Relaxed structures: R-3m CsICl2(0001) on P63/mmc MoTe2(0001)

2 cells of CsICl2(0001) on 6 of MoTe2(0001), with [11-20] along [1-100]; the film is strained by −1.5% and −1.5% in the plane and +0.7% along its normal. The learned potential PET-MAD placed the film on the substrate, for up to three pairs of terminations. DFT then relaxed up to 6 Å on each side of the interface, with the rest of the substrate held and the rest of the film rigid, and the same atoms of each slab alone.

The interface (20 Cl, 10 Cs, 10 I, 24 Mo and 48 Te atoms), relaxed in r2SCAN+rVV10:
112
Lattice="0 6.1415 0 -10.6375 0 0 0 0 64" pbc="T T F"
Te -8.87 1.024 7.083
Te -5.324 1.024 7.083
Te -1.778 1.024 7.083
Te -7.097 4.094 7.083
Te -3.551 4.094 7.083
Te -0.005 4.094 7.083
Mo -7.099 2.048 8.872
Mo -3.553 2.048 8.872
Mo -0.007 2.048 8.872
Mo -8.871 5.119 8.872
Mo -5.326 5.119 8.872
Mo -1.78 5.119 8.872
Te -8.87 1.024 10.666
Te -5.325 1.024 10.666
Te -1.779 1.024 10.666
Te -7.098 4.094 10.666
Te -3.552 4.094 10.666
Te -0.006 4.094 10.666
Te -7.092 2.047 14.144
Te -3.546 2.047 14.144
Te 0 2.047 14.144
Te -8.865 5.118 14.144
Te -5.319 5.118 14.144
Te -1.773 5.118 14.144
Mo -8.865 1.024 15.939
Mo -5.319 1.024 15.939
Mo -1.773 1.024 15.939
Mo -7.092 4.094 15.939
Mo -3.546 4.094 15.939
Mo 0 4.094 15.939
Te -7.092 2.047 17.735
Te -3.546 2.047 17.735
Te 0 2.047 17.735
Te -8.865 5.118 17.735
Te -5.319 5.118 17.735
Te -1.773 5.118 17.735
Te -8.865 1.024 21.264
Te -5.319 1.024 21.264
Te -1.773 1.024 21.264
Te -7.092 4.094 21.264
Te -3.546 4.094 21.264
Te 0 4.094 21.264
Mo -7.092 2.047 23.059
Mo -3.546 2.047 23.059
Mo 0 2.047 23.059
Mo -8.865 5.118 23.059
Mo -5.319 5.118 23.059
Mo -1.773 5.118 23.059
Te -8.865 1.024 24.854
Te -5.319 1.024 24.854
Te -1.773 1.024 24.854
Te -7.092 4.094 24.854
Te -3.546 4.094 24.854
Te 0 4.094 24.854
Te -3.541 2.05 28.341
Te -10.626 2.051 28.345
Te -7.09 2.051 28.344
Te -8.858 5.12 28.347
Te -5.314 5.119 28.343
Te -1.761 5.122 28.345
Mo -8.857 1.024 30.142
Mo -5.318 1.026 30.134
Mo -1.763 1.032 30.134
Mo -10.627 4.095 30.143
Mo -7.087 4.097 30.141
Mo -3.537 4.098 30.134
Te -10.626 2.046 31.936
Te -3.546 2.047 31.919
Te -7.086 2.053 31.933
Te -8.858 5.118 31.94
Te -5.307 5.119 31.925
Te -1.765 5.129 31.923
Cl -6.855 0.094 35.089
Cl -1.987 3.148 35.091
Cs -3.494 0.081 35.684
I -6.952 0.094 37.613
I -1.785 3.157 37.652
Cl -3.438 0.091 39.267
Cl -8.792 3.163 39.289
Cs -10.487 0.091 39.833
Cs -5.286 3.162 39.855
Cl -6.983 0.092 40.228
Cl -1.688 3.163 40.208
I -3.457 0.091 41.829
I -8.776 3.162 41.829
Cl -10.549 0.091 43.386
Cl -5.231 3.162 43.386
Cs -7.002 0.091 43.885
Cs -1.684 3.162 43.885
Cl -3.456 0.091 44.383
Cl -8.775 3.162 44.383
I -10.549 0.091 45.94
I -5.23 3.162 45.94
Cl -7.003 0.091 47.497
Cl -1.685 3.162 47.497
Cs -3.456 0.091 47.996
Cs -8.775 3.162 47.996
Cl -10.548 0.091 48.494
Cl -5.229 3.162 48.494
I -7.003 0.091 50.051
I -1.684 3.162 50.051
Cl -3.473 0.095 51.727
Cl -8.773 3.163 51.781
Cs -5.154 3.164 52.036
Cs -10.617 0.091 52.1
Cl -7.03 0.095 52.616
Cl -1.658 3.163 52.602
I -3.515 0.095 54.341
I -8.667 3.169 54.316
Cs -6.938 0.103 56.202
Cl -3.618 0.095 56.857
Cl -8.442 3.176 56.885

The strained slab of R-3m CsICl2(0001) alone (20 Cl, 10 Cs and 10 I atoms), relaxed in r2SCAN+rVV10:
40
Lattice="0 6.1415 0 -10.6375 0 0 0 0 35.84" pbc="T T F"
Cl -6.816 0.044 7.044
Cl -2.059 3.181 7.008
Cs -3.499 0.109 7.689
I -6.934 0.071 9.545
I -1.816 3.173 9.562
Cl -3.432 0.095 11.247
Cl -8.79 3.161 11.267
Cs -10.472 0.093 11.785
Cs -5.292 3.162 11.831
Cl -1.685 3.165 12.117
Cl -6.982 0.092 12.178
I -3.456 0.091 13.806
I -8.775 3.162 13.806
Cl -10.548 0.091 15.363
Cl -5.229 3.162 15.363
Cs -7.001 0.091 15.862
Cs -1.683 3.162 15.862
Cl -3.455 0.091 16.36
Cl -8.774 3.162 16.36
I -10.548 0.091 17.917
I -5.229 3.162 17.917
Cl -7.002 0.091 19.474
Cl -1.684 3.162 19.474
Cs -3.455 0.091 19.973
Cs -8.774 3.162 19.973
Cl -10.547 0.091 20.471
Cl -5.228 3.162 20.471
I -7.002 0.091 22.028
I -1.683 3.162 22.028
Cl -3.472 0.094 23.704
Cl -8.772 3.163 23.758
Cs -5.154 3.163 24.012
Cs -10.616 0.091 24.077
Cl -7.029 0.095 24.592
Cl -1.657 3.163 24.579
I -3.514 0.095 26.318
I -8.666 3.169 26.292
Cs -6.937 0.103 28.179
Cl -3.617 0.095 28.834
Cl -8.441 3.175 28.861
